Relaxed crystal structures

LiTl2YCl6 (R-3), relaxed in r2SCAN+rVV10:
{"group": "R-3", "cell": {"a": 7.236, "c": 17.297}, "sites": [["Y", "3a", 0, 0, 0], ["Li", "3b", 0, 0, 0.5], ["Tl", "6c", 0, 0, 0.2548], ["Cl", "18f", 0.2262, 0.3392, 0.0849]]}

YCl3 (P63/mcm), relaxed in vdW-DF-cx:
{"group": "P6_3/mcm", "cell": {"a": 6.512, "c": 6.991}, "sites": [["Y", "2b", 0, 0, 0], ["Cl", "6g", 0.3063, 0, 0.25]]}

YCl3 (P63/mcm), relaxed in r2SCAN+rVV10:
{"group": "P6_3/mcm", "cell": {"a": 6.307, "c": 7.007}, "sites": [["Y", "2b", 0, 0, 0], ["Cl", "6g", 0.3165, 0, 0.25]]}

YCl3 (R-3c), relaxed in r2SCAN+rVV10:
{"group": "R-3c", "cell": {"a": 6.467, "c": 18.164}, "sites": [["Y", "6b", 0, 0, 0], ["Cl", "18e", 0.3309, 0, 0.25]]}

Cs2AgYCl6 (Fm-3m), relaxed in vdW-DF-cx:
{"group": "Fm-3m", "cell": {"a": 10.612}, "sites": [["Y", "4a", 0, 0, 0], ["Ag", "4b", 0.5, 0.5, 0.5], ["Cs", "8c", 0.25, 0.25, 0.25], ["Cl", "24e", 0.2462, 0, 0]]}

YAgMgCl6 (P312), relaxed in r2SCAN+rVV10:
{"group": "P312", "cell": {"a": 6.611, "c": 5.929}, "sites": [["Y", "1a", 0, 0, 0], ["Mg", "1c", "1/3", "2/3", 0], ["Ag", "1e", "2/3", "1/3", 0], ["Cl", "6l", 0.3203, 0.3488, 0.2433]]}

YScCl6 (R3), relaxed in r2SCAN+rVV10:
{"group": "R3", "cell": {"a": 6.59, "c": 17.628}, "sites": [["Y", "3a", 0, 0, 0.3333], ["Sc", "3a", 0, 0, 0.6659], ["Cl", "9b", 0.6544, 0.018, 0.0806], ["Cl", "9b", 0.3662, 0.016, 0.9177]]}
